Relaxed structures from a DFT study of an adlayer of OH on Si-terminated Mo3Si(110)

They can include metastable forms and reference structures, such as a clean host or a free molecule. Learned potentials proposed many of the starting structures, and made any amorphous part.

A slab (HMo48OSi24), relaxed in rev-vdW-DF2 with the first 32 atoms held:
74
Lattice="11.9807 0 0 -3.9936 11.2955 0 0 0 22.5" pbc="T T F"
Si 5.99 0 6
Si 9.984 1.412 6
Si 1.997 2.824 6
Si 5.99 4.236 6
Si -1.997 5.648 6
Si 1.997 7.06 6
Si 5.99 8.472 6
Si -1.997 9.884 6
Mo 0.499 0.706 6.865
Mo 3.494 0.706 6.865
Mo -0.499 3.53 6.865
Mo 8.486 3.53 6.865
Mo 4.493 6.354 6.865
Mo 7.488 6.354 6.865
Mo 0.499 9.178 6.865
Mo 3.494 9.178 6.865
Mo 7.987 0.706 7.729
Mo 5.99 2.118 7.729
Mo 3.994 3.53 7.729
Mo 1.997 4.942 7.729
Mo 0 6.354 7.729
Mo -1.997 7.766 7.729
Mo 7.987 9.178 7.729
Mo 5.99 10.589 7.729
Mo 1.498 2.118 8.594
Mo 10.483 2.118 8.594
Mo 6.489 4.942 8.594
Mo 9.485 4.942 8.594
Mo 2.496 7.766 8.594
Mo 5.491 7.766 8.594
Mo -1.498 10.589 8.594
Mo 1.498 10.589 8.594
Si 0.009 0.012 9.438
Si 3.987 1.396 9.436
Si 8 2.837 9.439
Si -0.013 4.225 9.436
Si 7.977 7.047 9.438
Si 0.008 8.488 9.439
Si 3.985 9.87 9.438
Si 3.997 5.653 9.45
Mo 9.427 0.621 10.319
Mo 6.554 0.788 10.316
Mo 5.438 3.446 10.308
Mo 2.542 3.595 10.332
Mo 1.436 6.275 10.308
Mo -1.442 6.443 10.317
Mo -2.557 9.095 10.319
Mo 6.549 9.262 10.321
Mo 1.993 0.716 11.156
Mo 0.01 2.118 11.156
Mo 9.989 3.53 11.162
Mo 7.987 4.94 11.163
Mo 5.993 6.356 11.163
Mo 3.994 7.769 11.163
Mo 1.995 9.177 11.163
Mo -0.002 10.595 11.162
Mo 4.443 2.058 12.075
Mo 7.536 2.186 12.105
Mo 0.459 4.876 12.075
Mo 3.52 4.978 12.076
Mo 8.443 7.705 12.109
Mo -0.452 7.834 12.105
Mo 4.449 10.529 12.109
Mo 7.534 10.655 12.11
Si 6.033 0.068 12.683
Si 9.941 1.352 12.687
Si 5.934 4.169 12.685
Si -1.948 5.711 12.683
Si 1.952 6.985 12.685
Si 6.036 8.537 12.692
Si -2.039 9.824 12.687
Si 2.015 2.851 12.839
O 1.829 2.59 14.49
H 1.289 1.814 14.722

A slab (HMo48OSi24), relaxed in rev-vdW-DF2 with the first 32 atoms held:
74
Lattice="11.9807 0 0 -3.9936 11.2955 0 0 0 22.5" pbc="T T F"
Si 5.99 0 6
Si 9.984 1.412 6
Si 1.997 2.824 6
Si 5.99 4.236 6
Si -1.997 5.648 6
Si 1.997 7.06 6
Si 5.99 8.472 6
Si -1.997 9.884 6
Mo 0.499 0.706 6.865
Mo 3.494 0.706 6.865
Mo -0.499 3.53 6.865
Mo 8.486 3.53 6.865
Mo 4.493 6.354 6.865
Mo 7.488 6.354 6.865
Mo 0.499 9.178 6.865
Mo 3.494 9.178 6.865
Mo 7.987 0.706 7.729
Mo 5.99 2.118 7.729
Mo 3.994 3.53 7.729
Mo 1.997 4.942 7.729
Mo 0 6.354 7.729
Mo -1.997 7.766 7.729
Mo 7.987 9.178 7.729
Mo 5.99 10.589 7.729
Mo 1.498 2.118 8.594
Mo 10.483 2.118 8.594
Mo 6.489 4.942 8.594
Mo 9.485 4.942 8.594
Mo 2.496 7.766 8.594
Mo 5.491 7.766 8.594
Mo -1.498 10.589 8.594
Mo 1.498 10.589 8.594
Si 0.013 0.012 9.435
Si 3.981 1.399 9.438
Si 7.994 2.84 9.435
Si -0.008 4.224 9.438
Si 4.002 5.662 9.438
Si 7.979 7.043 9.438
Si 0.01 8.484 9.438
Si 3.99 9.878 9.449
Mo 9.438 0.64 10.335
Mo 6.543 0.791 10.308
Mo 5.426 3.448 10.317
Mo 2.554 3.615 10.317
Mo 1.437 6.268 10.323
Mo -1.437 6.436 10.317
Mo -2.551 9.089 10.317
Mo 6.552 9.256 10.308
Mo 1.992 0.706 11.161
Mo -0.009 2.119 11.156
Mo 9.988 3.521 11.156
Mo 7.989 4.937 11.162
Mo 5.991 6.355 11.163
Mo 3.993 7.762 11.164
Mo 1.994 9.175 11.164
Mo 0.001 10.591 11.163
Mo 4.445 2.05 12.105
Mo 7.538 2.18 12.073
Mo 0.452 4.875 12.111
Mo 3.536 5 12.109
Mo 8.438 7.697 12.105
Mo -0.458 7.824 12.109
Mo 4.464 10.548 12.072
Mo 7.531 10.658 12.073
Si 6.047 0.068 12.686
Si 2.04 2.882 12.685
Si 5.947 4.169 12.683
Si -1.956 5.708 12.685
Si 1.95 6.994 12.692
Si 6.035 8.548 12.686
Si -2.045 9.82 12.683
Si 9.98 1.406 12.833
O 10.218 1.735 14.47
H 9.778 1.111 15.072

A slab (HMo48OSi24), relaxed in rev-vdW-DF2 with the first 32 atoms held:
74
Lattice="11.9807 0 0 -3.9936 11.2955 0 0 0 22.5" pbc="T T F"
Si 5.99 0 6
Si 9.984 1.412 6
Si 1.997 2.824 6
Si 5.99 4.236 6
Si -1.997 5.648 6
Si 1.997 7.06 6
Si 5.99 8.472 6
Si -1.997 9.884 6
Mo 0.499 0.706 6.865
Mo 3.494 0.706 6.865
Mo -0.499 3.53 6.865
Mo 8.486 3.53 6.865
Mo 4.493 6.354 6.865
Mo 7.488 6.354 6.865
Mo 0.499 9.178 6.865
Mo 3.494 9.178 6.865
Mo 7.987 0.706 7.729
Mo 5.99 2.118 7.729
Mo 3.994 3.53 7.729
Mo 1.997 4.942 7.729
Mo 0 6.354 7.729
Mo -1.997 7.766 7.729
Mo 7.987 9.178 7.729
Mo 5.99 10.589 7.729
Mo 1.498 2.118 8.594
Mo 10.483 2.118 8.594
Mo 6.489 4.942 8.594
Mo 9.485 4.942 8.594
Mo 2.496 7.766 8.594
Mo 5.491 7.766 8.594
Mo -1.498 10.589 8.594
Mo 1.498 10.589 8.594
Si 0.01 0.012 9.438
Si 3.99 1.407 9.449
Si 8 2.836 9.435
Si -0.013 4.223 9.438
Si 4 5.664 9.435
Si 7.979 7.049 9.438
Si 0.008 8.486 9.438
Si 3.986 9.867 9.438
Mo 9.429 0.618 10.317
Mo 6.552 0.784 10.308
Mo 5.445 3.464 10.336
Mo 2.549 3.615 10.308
Mo 1.433 6.272 10.317
Mo -1.44 6.439 10.317
Mo -2.556 9.092 10.322
Mo 6.551 9.261 10.317
Mo 1.994 0.704 11.164
Mo 0.001 2.119 11.163
Mo 9.979 3.53 11.161
Mo 7.977 4.942 11.157
Mo 5.993 6.346 11.156
Mo 3.995 7.762 11.161
Mo 1.998 9.179 11.163
Mo -0.001 10.587 11.164
Mo 4.462 2.075 12.072
Mo 7.531 2.186 12.074
Mo 0.451 4.875 12.106
Mo 3.544 5.005 12.073
Mo 8.438 7.699 12.111
Mo -0.458 7.825 12.109
Mo 4.445 10.522 12.106
Mo 7.529 10.648 12.109
Si 6.036 0.077 12.686
Si 9.936 1.349 12.683
Si 2.053 2.893 12.686
Si -1.954 5.707 12.685
Si 1.953 6.993 12.683
Si 6.031 8.532 12.685
Si -2.044 9.817 12.692
Si 5.986 4.23 12.832
O 6.205 4.566 14.471
H 5.778 3.929 15.068

A slab (H4Mo48O4Si24), relaxed in rev-vdW-DF2 with the first 32 atoms held:
80
Lattice="11.9807 0 0 -3.9936 11.2955 0 0 0 22.5" pbc="T T F"
Si 5.99 0 6
Si 9.984 1.412 6
Si 1.997 2.824 6
Si 5.99 4.236 6
Si -1.997 5.648 6
Si 1.997 7.06 6
Si 5.99 8.472 6
Si -1.997 9.884 6
Mo 0.499 0.706 6.865
Mo 3.494 0.706 6.865
Mo -0.499 3.53 6.865
Mo 8.486 3.53 6.865
Mo 4.493 6.354 6.865
Mo 7.488 6.354 6.865
Mo 0.499 9.178 6.865
Mo 3.494 9.178 6.865
Mo 7.987 0.706 7.729
Mo 5.99 2.118 7.729
Mo 3.994 3.53 7.729
Mo 1.997 4.942 7.729
Mo 0 6.354 7.729
Mo -1.997 7.766 7.729
Mo 7.987 9.178 7.729
Mo 5.99 10.589 7.729
Mo 1.498 2.118 8.594
Mo 10.483 2.118 8.594
Mo 6.489 4.942 8.594
Mo 9.485 4.942 8.594
Mo 2.496 7.766 8.594
Mo 5.491 7.766 8.594
Mo -1.498 10.589 8.594
Mo 1.498 10.589 8.594
Si 0.003 0.003 9.434
Si 3.998 1.41 9.432
Si 7.989 2.828 9.434
Si -0.007 4.226 9.433
Si 3.998 5.659 9.438
Si 7.984 7.063 9.432
Si 0.009 8.48 9.438
Si 3.983 9.869 9.459
Mo 9.432 0.631 10.319
Mo 6.543 0.778 10.343
Mo 5.434 3.449 10.338
Mo 2.557 3.615 10.315
Mo 1.442 6.275 10.321
Mo -1.438 6.44 10.315
Mo -2.553 9.096 10.339
Mo 6.539 9.252 10.343
Mo 2.014 0.724 11.114
Mo 7.999 4.964 11.114
Mo 5.976 6.341 11.143
Mo -0.007 10.572 11.143
Mo 0.008 2.13 11.153
Mo 9.993 3.541 11.153
Mo 3.983 7.749 11.185
Mo 1.985 9.162 11.185
Mo 7.628 2.249 12.037
Mo 7.565 10.764 12.037
Mo 4.374 1.99 12.063
Mo 0.452 4.874 12.093
Mo 3.546 4.998 12.127
Mo 8.405 7.61 12.063
Mo -0.462 7.833 12.127
Mo 4.446 10.523 12.138
Si 9.94 1.349 12.71
Si 2.039 2.889 12.695
Si 5.925 4.237 12.698
Si -1.949 5.709 12.695
Si 1.936 6.973 12.702
Si 5.964 8.538 12.714
Si -1.973 9.822 12.698
Si 2.069 11.292 12.714
O 5.192 0.923 13.944
O 7.127 8.025 13.944
O 6.806 3.346 13.977
O -3.108 10.354 13.977
H 5.768 1.542 14.446
H 7.546 3.857 14.365
H 7.519 8.774 14.446
H -2.873 11.222 14.365

A slab (H4Mo48O4Si24), relaxed in rev-vdW-DF2 with the first 32 atoms held:
80
Lattice="11.9807 0 0 -3.9936 11.2955 0 0 0 22.5" pbc="T T F"
Si 5.99 0 6
Si 9.984 1.412 6
Si 1.997 2.824 6
Si 5.99 4.236 6
Si -1.997 5.648 6
Si 1.997 7.06 6
Si 5.99 8.472 6
Si -1.997 9.884 6
Mo 0.499 0.706 6.865
Mo 3.494 0.706 6.865
Mo -0.499 3.53 6.865
Mo 8.486 3.53 6.865
Mo 4.493 6.354 6.865
Mo 7.488 6.354 6.865
Mo 0.499 9.178 6.865
Mo 3.494 9.178 6.865
Mo 7.987 0.706 7.729
Mo 5.99 2.118 7.729
Mo 3.994 3.53 7.729
Mo 1.997 4.942 7.729
Mo 0 6.354 7.729
Mo -1.997 7.766 7.729
Mo 7.987 9.178 7.729
Mo 5.99 10.589 7.729
Mo 1.498 2.118 8.594
Mo 10.483 2.118 8.594
Mo 6.489 4.942 8.594
Mo 9.485 4.942 8.594
Mo 2.496 7.766 8.594
Mo 5.491 7.766 8.594
Mo -1.498 10.589 8.594
Mo 1.498 10.589 8.594
Si 0.007 0.015 9.437
Si 3.994 1.413 9.445
Si 7.988 2.818 9.43
Si -0.005 4.22 9.435
Si 7.977 7.073 9.433
Si 0.009 8.463 9.44
Si 4.008 5.663 9.451
Si 3.975 9.87 9.453
Mo 9.416 0.63 10.315
Mo 2.568 3.605 10.316
Mo 1.446 6.269 10.315
Mo -1.445 6.417 10.323
Mo -2.542 9.118 10.325
Mo 6.539 9.261 10.309
Mo 6.541 0.781 10.357
Mo 5.443 3.458 10.351
Mo 9.987 3.544 11.14
Mo 8.011 4.972 11.075
Mo -0.023 10.562 11.116
Mo 1.998 0.69 11.153
Mo 0.004 2.117 11.158
Mo 6.005 6.361 11.18
Mo 3.993 7.765 11.179
Mo 1.976 9.159 11.183
Mo 8.478 7.735 12.05
Mo 4.384 2.008 12.08
Mo 7.636 2.263 12.055
Mo 0.432 4.872 12.078
Mo 3.548 4.997 12.131
Mo -0.504 7.774 12.075
Mo 4.436 10.533 12.127
Mo 7.544 10.653 12.073
Si 9.957 1.343 12.691
Si 2.031 2.891 12.691
Si 5.944 4.242 12.723
Si 1.937 6.968 12.694
Si 6.049 8.557 12.688
Si 2.044 11.28 12.715
Si 9.945 5.634 12.826
Si -1.994 9.855 12.842
O 5.163 0.884 13.97
O 6.928 3.45 13.963
H 7.709 3.99 14.259
O 9.414 5.132 14.38
H 5.738 1.463 14.514
O -1.724 10.156 14.476
H -1.06 10.851 14.642
H 9.624 5.743 15.109

A slab (H4Mo48O4Si24), relaxed in rev-vdW-DF2 with the first 32 atoms held:
80
Lattice="11.9807 0 0 -3.9936 11.2955 0 0 0 22.5" pbc="T T F"
Si 5.99 0 6
Si 9.984 1.412 6
Si 1.997 2.824 6
Si 5.99 4.236 6
Si -1.997 5.648 6
Si 1.997 7.06 6
Si 5.99 8.472 6
Si -1.997 9.884 6
Mo 0.499 0.706 6.865
Mo 3.494 0.706 6.865
Mo -0.499 3.53 6.865
Mo 8.486 3.53 6.865
Mo 4.493 6.354 6.865
Mo 7.488 6.354 6.865
Mo 0.499 9.178 6.865
Mo 3.494 9.178 6.865
Mo 7.987 0.706 7.729
Mo 5.99 2.118 7.729
Mo 3.994 3.53 7.729
Mo 1.997 4.942 7.729
Mo 0 6.354 7.729
Mo -1.997 7.766 7.729
Mo 7.987 9.178 7.729
Mo 5.99 10.589 7.729
Mo 1.498 2.118 8.594
Mo 10.483 2.118 8.594
Mo 6.489 4.942 8.594
Mo 9.485 4.942 8.594
Mo 2.496 7.766 8.594
Mo 5.491 7.766 8.594
Mo -1.498 10.589 8.594
Mo 1.498 10.589 8.594
Si 0.006 0 9.448
Si 3.996 1.396 9.446
Si 7.974 2.814 9.433
Si -0.012 4.224 9.43
Si 4.002 5.66 9.444
Si 7.982 7.052 9.42
Si 0.004 8.479 9.425
Si 3.975 9.879 9.444
Mo 9.437 0.633 10.305
Mo 5.424 3.45 10.335
Mo 2.551 3.608 10.312
Mo 1.44 6.264 10.317
Mo -1.43 6.438 10.317
Mo -2.552 9.095 10.309
Mo 6.528 9.239 10.338
Mo 6.544 0.759 10.432
Mo 9.99 3.537 11.147
Mo 8.001 4.978 11.106
Mo 1.97 9.132 11.119
Mo 1.993 0.699 11.166
Mo 0.001 2.121 11.151
Mo 5.997 6.373 11.169
Mo 3.998 7.76 11.165
Mo -0.014 10.552 11.152
Mo 7.671 2.319 12.034
Mo 4.348 2.009 12.057
Mo 0.452 4.881 12.095
Mo 3.539 4.999 12.119
Mo 8.431 7.704 12.064
Mo -0.459 7.827 12.112
Mo 4.483 10.459 12.066
Mo 7.502 10.622 12.085
Si 9.948 1.323 12.699
Si 2.019 2.894 12.697
Si 5.926 4.247 12.686
Si -1.961 5.714 12.678
Si 1.952 6.987 12.69
Si -2.061 9.816 12.691
Si 1.972 11.227 12.785
Si 5.988 8.478 12.862
O 5.158 1.032 13.893
O 3.125 10.552 13.938
O 6.787 3.316 13.962
H 2.923 9.629 14.199
H 5.741 1.634 14.409
H 7.497 3.813 14.417
O 5.837 8.05 14.494
H 6.185 8.726 15.101

A slab (H4Mo48O4Si24), relaxed in rev-vdW-DF2 with the first 32 atoms held:
80
Lattice="11.9807 0 0 -3.9936 11.2955 0 0 0 22.5" pbc="T T F"
Si 5.99 0 6
Si 9.984 1.412 6
Si 1.997 2.824 6
Si 5.99 4.236 6
Si -1.997 5.648 6
Si 1.997 7.06 6
Si 5.99 8.472 6
Si -1.997 9.884 6
Mo 0.499 0.706 6.865
Mo 3.494 0.706 6.865
Mo -0.499 3.53 6.865
Mo 8.486 3.53 6.865
Mo 4.493 6.354 6.865
Mo 7.488 6.354 6.865
Mo 0.499 9.178 6.865
Mo 3.494 9.178 6.865
Mo 7.987 0.706 7.729
Mo 5.99 2.118 7.729
Mo 3.994 3.53 7.729
Mo 1.997 4.942 7.729
Mo 0 6.354 7.729
Mo -1.997 7.766 7.729
Mo 7.987 9.178 7.729
Mo 5.99 10.589 7.729
Mo 1.498 2.118 8.594
Mo 10.483 2.118 8.594
Mo 6.489 4.942 8.594
Mo 9.485 4.942 8.594
Mo 2.496 7.766 8.594
Mo 5.491 7.766 8.594
Mo -1.498 10.589 8.594
Mo 1.498 10.589 8.594
Si 0.02 0.01 9.448
Si 3.986 1.416 9.444
Si 7.999 2.823 9.416
Si -0.012 4.221 9.449
Si 3.999 5.66 9.434
Si 7.987 7.06 9.425
Si 0.001 8.474 9.446
Si 3.988 9.878 9.45
Mo 9.446 0.638 10.331
Mo 6.546 0.788 10.299
Mo 5.434 3.461 10.333
Mo 2.551 3.61 10.317
Mo 1.43 6.276 10.318
Mo -1.444 6.426 10.35
Mo 6.553 9.249 10.308
Mo -2.552 9.096 10.355
Mo 7.966 4.905 11.074
Mo 5.988 6.342 11.139
Mo 0.015 10.622 11.135
Mo 2.007 0.73 11.183
Mo -0.009 2.12 11.169
Mo 9.973 3.511 11.168
Mo 3.989 7.757 11.158
Mo 1.996 9.183 11.165
Mo 7.527 2.182 12.045
Mo 8.318 7.588 12.043
Mo 4.487 2.115 12.115
Mo 0.441 4.886 12.131
Mo 3.561 5.003 12.083
Mo -0.395 7.876 12.081
Mo 4.466 10.548 12.072
Mo 7.538 10.647 12.098
Si 6.043 0.079 12.683
Si 2.047 2.917 12.696
Si -1.963 5.625 12.712
Si 1.958 6.987 12.696
Si 6.019 8.552 12.695
Si -2.051 9.901 12.699
Si 9.955 1.374 12.832
Si 6.033 4.256 12.823
O -1.252 8.932 13.94
O 9.051 6.448 13.957
H 8.274 5.914 14.272
O 6.59 4.75 14.373
H -1.849 8.338 14.446
O 10.149 1.64 14.486
H 10.791 2.34 14.701
H 6.304 4.2 15.124

A slab (H8Mo48O8Si24), relaxed in rev-vdW-DF2 with the first 32 atoms held:
88
Lattice="11.9807 0 0 -3.9936 11.2955 0 0 0 22.5" pbc="T T F"
Si 5.99 0 6
Si 9.984 1.412 6
Si 1.997 2.824 6
Si 5.99 4.236 6
Si -1.997 5.648 6
Si 1.997 7.06 6
Si 5.99 8.472 6
Si -1.997 9.884 6
Mo 0.499 0.706 6.865
Mo 3.494 0.706 6.865
Mo -0.499 3.53 6.865
Mo 8.486 3.53 6.865
Mo 4.493 6.354 6.865
Mo 7.488 6.354 6.865
Mo 0.499 9.178 6.865
Mo 3.494 9.178 6.865
Mo 7.987 0.706 7.729
Mo 5.99 2.118 7.729
Mo 3.994 3.53 7.729
Mo 1.997 4.942 7.729
Mo 0 6.354 7.729
Mo -1.997 7.766 7.729
Mo 7.987 9.178 7.729
Mo 5.99 10.589 7.729
Mo 1.498 2.118 8.594
Mo 10.483 2.118 8.594
Mo 6.489 4.942 8.594
Mo 9.485 4.942 8.594
Mo 2.496 7.766 8.594
Mo 5.491 7.766 8.594
Mo -1.498 10.589 8.594
Mo 1.498 10.589 8.594
Si 3.975 1.42 9.442
Si 7.98 2.828 9.407
Si 3.983 5.651 9.421
Si -0.008 8.446 9.424
Si 3.991 9.875 9.434
Si -3.982 11.294 9.424
Si 0.015 4.248 9.467
Si 7.988 7.04 9.451
Mo 9.438 0.618 10.326
Mo 6.56 0.779 10.287
Mo 5.432 3.479 10.324
Mo -2.561 9.096 10.318
Mo 6.542 9.25 10.301
Mo 2.546 3.626 10.377
Mo 1.452 6.275 10.413
Mo -1.438 6.37 10.441
Mo -0.026 2.079 11.119
Mo 9.964 3.446 11.071
Mo 7.982 4.895 11.126
Mo 3.991 7.77 11.136
Mo 2.015 9.203 11.126
Mo 0.012 10.611 11.102
Mo 1.979 0.658 11.181
Mo 5.988 6.329 11.159
Mo 4.474 2.047 12.037
Mo 7.542 2.15 12.042
Mo 8.334 7.689 12.049
Mo -0.347 7.962 12.001
Mo 3.692 5.159 12.137
Mo 4.487 10.566 12.091
Mo 7.508 10.64 12.107
Mo 0.443 4.736 12.162
Si 6.05 0.071 12.672
Si 2.082 2.703 12.676
Si 6.001 8.538 12.686
Si -2.072 9.826 12.709
Si 10.008 1.409 12.819
Si 6.067 4.183 12.812
Si 9.831 5.582 12.781
Si 1.961 7.217 12.833
O 1.427 3.686 13.924
O -1.044 4.834 13.869
O 9.062 6.682 13.919
O -1.197 8.911 13.986
H -1.257 3.908 14.177
O 3.508 5.129 14.191
H 2.201 4.261 14.288
O 10.178 2.158 14.359
H -2.307 7.264 14.427
O 6.213 4.405 14.498
O 2.111 7.353 14.485
H -0.465 9.362 14.455
H 4.322 4.795 14.631
H 6.814 5.134 14.742
H 2.728 6.643 14.796
H 10.158 1.586 15.145

A slab (H8Mo48O8Si24), relaxed in rev-vdW-DF2 with the first 32 atoms held:
88
Lattice="11.9807 0 0 -3.9936 11.2955 0 0 0 22.5" pbc="T T F"
Si 5.99 0 6
Si 9.984 1.412 6
Si 1.997 2.824 6
Si 5.99 4.236 6
Si -1.997 5.648 6
Si 1.997 7.06 6
Si 5.99 8.472 6
Si -1.997 9.884 6
Mo 0.499 0.706 6.865
Mo 3.494 0.706 6.865
Mo -0.499 3.53 6.865
Mo 8.486 3.53 6.865
Mo 4.493 6.354 6.865
Mo 7.488 6.354 6.865
Mo 0.499 9.178 6.865
Mo 3.494 9.178 6.865
Mo 7.987 0.706 7.729
Mo 5.99 2.118 7.729
Mo 3.994 3.53 7.729
Mo 1.997 4.942 7.729
Mo 0 6.354 7.729
Mo -1.997 7.766 7.729
Mo 7.987 9.178 7.729
Mo 5.99 10.589 7.729
Mo 1.498 2.118 8.594
Mo 10.483 2.118 8.594
Mo 6.489 4.942 8.594
Mo 9.485 4.942 8.594
Mo 2.496 7.766 8.594
Mo 5.491 7.766 8.594
Mo -1.498 10.589 8.594
Mo 1.498 10.589 8.594
Si 3.976 1.421 9.438
Si 7.98 2.831 9.406
Si 3.985 5.651 9.422
Si -0.009 8.446 9.423
Si 3.992 9.875 9.433
Si -3.982 11.294 9.423
Si 0.015 4.249 9.467
Si 7.988 7.041 9.451
Mo 9.439 0.617 10.326
Mo 6.562 0.778 10.285
Mo 5.432 3.478 10.329
Mo -2.562 9.094 10.318
Mo 6.54 9.251 10.3
Mo 2.547 3.626 10.376
Mo 1.453 6.275 10.414
Mo -1.436 6.371 10.44
Mo -0.026 2.08 11.116
Mo 9.964 3.445 11.071
Mo 7.985 4.899 11.13
Mo 3.992 7.771 11.136
Mo 2.015 9.203 11.125
Mo 0.012 10.611 11.099
Mo 1.978 0.658 11.179
Mo 5.992 6.332 11.162
Mo 4.464 2.03 12.029
Mo 7.543 2.15 12.04
Mo -0.341 7.966 11.998
Mo 3.696 5.157 12.138
Mo 8.338 7.692 12.054
Mo 4.487 10.565 12.091
Mo 7.504 10.642 12.108
Mo 0.444 4.735 12.162
Si 6.05 0.072 12.672
Si 2.081 2.703 12.673
Si 6.003 8.537 12.688
Si -2.072 9.832 12.706
Si 10.003 1.413 12.822
Si 6.07 4.196 12.815
Si 9.836 5.585 12.783
Si 1.965 7.216 12.833
O 1.425 3.682 13.925
O -1.05 4.817 13.864
O 9.107 6.715 13.902
O -1.185 8.924 13.981
H -1.268 3.884 14.155
O 3.5 5.119 14.187
H 2.203 4.26 14.284
O 10.156 2.16 14.374
H -2.256 7.298 14.402
H -0.451 9.378 14.441
O 6.137 4.458 14.502
O 2.116 7.355 14.485
H 4.31 4.782 14.635
H 2.736 6.648 14.796
H 6.682 3.823 14.997
H 10.497 1.597 15.091

A slab (H8Mo48O8Si24), relaxed in rev-vdW-DF2 with the first 32 atoms held:
88
Lattice="11.9807 0 0 -3.9936 11.2955 0 0 0 22.5" pbc="T T F"
Si 5.99 0 6
Si 9.984 1.412 6
Si 1.997 2.824 6
Si 5.99 4.236 6
Si -1.997 5.648 6
Si 1.997 7.06 6
Si 5.99 8.472 6
Si -1.997 9.884 6
Mo 0.499 0.706 6.865
Mo 3.494 0.706 6.865
Mo -0.499 3.53 6.865
Mo 8.486 3.53 6.865
Mo 4.493 6.354 6.865
Mo 7.488 6.354 6.865
Mo 0.499 9.178 6.865
Mo 3.494 9.178 6.865
Mo 7.987 0.706 7.729
Mo 5.99 2.118 7.729
Mo 3.994 3.53 7.729
Mo 1.997 4.942 7.729
Mo 0 6.354 7.729
Mo -1.997 7.766 7.729
Mo 7.987 9.178 7.729
Mo 5.99 10.589 7.729
Mo 1.498 2.118 8.594
Mo 10.483 2.118 8.594
Mo 6.489 4.942 8.594
Mo 9.485 4.942 8.594
Mo 2.496 7.766 8.594
Mo 5.491 7.766 8.594
Mo -1.498 10.589 8.594
Mo 1.498 10.589 8.594
Si 3.997 1.405 9.437
Si 7.98 2.803 9.444
Si 4.007 5.646 9.439
Si 7.988 7.053 9.425
Si -0.007 8.473 9.411
Si 3.974 9.899 9.421
Si 0.006 0.005 9.472
Si -0.007 4.236 9.454
Mo 9.441 0.632 10.338
Mo 5.441 3.433 10.343
Mo 2.537 3.601 10.313
Mo 1.447 6.291 10.336
Mo -1.44 6.426 10.324
Mo -2.545 9.103 10.32
Mo 6.537 9.219 10.327
Mo 6.554 0.794 10.448
Mo 7.987 4.937 11.084
Mo 5.989 6.364 11.15
Mo 3.992 7.764 11.104
Mo 1.971 9.138 11.084
Mo -0.001 10.584 11.105
Mo 2.002 0.707 11.189
Mo 0.019 2.144 11.18
Mo 9.986 3.539 11.161
Mo 8.351 7.677 12.031
Mo -0.346 7.859 12.032
Mo 4.454 10.363 11.996
Mo 4.322 1.995 12.064
Mo 7.674 2.321 12.136
Mo 0.485 4.966 12.137
Mo 3.498 5.041 12.079
Mo 7.513 10.553 12.135
Si 10.098 1.28 12.7
Si 2.022 2.936 12.714
Si 5.865 4.302 12.664
Si -1.94 5.662 12.695
Si -2.055 9.839 12.708
Si 1.955 11.211 12.762
Si 2.03 7.119 12.883
Si 5.985 8.459 12.894
O 5.107 0.982 13.903
O 8.899 1.701 13.939
O 6.682 3.367 13.945
O 3.174 10.606 13.901
O 9.136 6.528 13.95
O -1.178 8.942 13.986
H 2.969 9.682 14.222
H 8.53 0.897 14.374
H 5.664 1.593 14.435
H 7.425 3.827 14.389
H -2.268 7.151 14.448
O 2.536 7.785 14.389
H -0.446 9.435 14.41
O 5.483 8.04 14.482
H 3.488 7.608 14.577
H 6.154 7.565 15.002

A slab (H12Mo48O12Si24), relaxed in rev-vdW-DF2 with the first 32 atoms held:
96
Lattice="11.9807 0 0 -3.9936 11.2955 0 0 0 22.5" pbc="T T F"
Si 5.99 0 6
Si 9.984 1.412 6
Si 1.997 2.824 6
Si 5.99 4.236 6
Si -1.997 5.648 6
Si 1.997 7.06 6
Si 5.99 8.472 6
Si -1.997 9.884 6
Mo 0.499 0.706 6.865
Mo 3.494 0.706 6.865
Mo -0.499 3.53 6.865
Mo 8.486 3.53 6.865
Mo 4.493 6.354 6.865
Mo 7.488 6.354 6.865
Mo 0.499 9.178 6.865
Mo 3.494 9.178 6.865
Mo 7.987 0.706 7.729
Mo 5.99 2.118 7.729
Mo 3.994 3.53 7.729
Mo 1.997 4.942 7.729
Mo 0 6.354 7.729
Mo -1.997 7.766 7.729
Mo 7.987 9.178 7.729
Mo 5.99 10.589 7.729
Mo 1.498 2.118 8.594
Mo 10.483 2.118 8.594
Mo 6.489 4.942 8.594
Mo 9.485 4.942 8.594
Mo 2.496 7.766 8.594
Mo 5.491 7.766 8.594
Mo -1.498 10.589 8.594
Mo 1.498 10.589 8.594
Si 3.996 1.414 9.447
Si 7.957 2.81 9.409
Si 3.992 5.628 9.415
Si 8.001 7.034 9.428
Si -0.02 8.439 9.406
Si 3.978 9.895 9.441
Si 7.99 11.28 9.435
Si 0.009 4.238 9.468
Mo 9.437 0.643 10.313
Mo -2.558 9.096 10.3
Mo 6.511 9.225 10.315
Mo 6.57 0.758 10.444
Mo 5.431 3.458 10.372
Mo 2.545 3.609 10.39
Mo 1.46 6.271 10.361
Mo -1.428 6.363 10.436
Mo -0.014 2.075 11.105
Mo 9.979 3.441 11.082
Mo 7.985 4.905 11.102
Mo 5.989 6.369 11.11
Mo 3.98 7.769 11.099
Mo 1.985 9.134 11.053
Mo -0.009 10.568 11.079
Mo 1.979 0.648 11.182
Mo 4.365 1.965 12.033
Mo 8.316 7.72 12
Mo -0.338 7.931 12.009
Mo 7.703 2.29 12.136
Mo 3.631 5.218 12.136
Mo 4.602 10.493 12.095
Mo 7.451 10.566 12.099
Mo 0.498 4.83 12.172
Si 2.036 2.714 12.697
Si 6.04 4.374 12.741
Si -2.073 9.822 12.703
Si 10.086 1.389 12.836
Si 9.804 5.613 12.771
Si 1.972 7.193 12.84
Si 1.941 11.175 12.752
Si 5.956 8.422 12.904
O -1.075 4.854 13.85
O 3.115 10.437 13.806
O 5.158 0.929 13.894
O 1.404 3.719 13.939
O 9.022 6.71 13.885
O -1.215 8.885 13.977
H -1.266 3.923 14.139
H 2.912 9.5 14.1
O 7.415 2.212 14.166
O 3.458 5.162 14.184
H 5.905 1.45 14.331
H 2.195 4.302 14.285
O 10.252 2.025 14.445
O 6.086 4.483 14.428
H -2.359 7.295 14.405
O 2.346 7.793 14.397
O 5.697 7.946 14.498
H -0.51 9.346 14.475
H 4.263 4.774 14.601
H 8.202 1.904 14.66
H 6.663 3.738 14.744
H 5.981 7.031 14.689
H 3.025 7.229 14.826
H 10.884 1.544 15.008
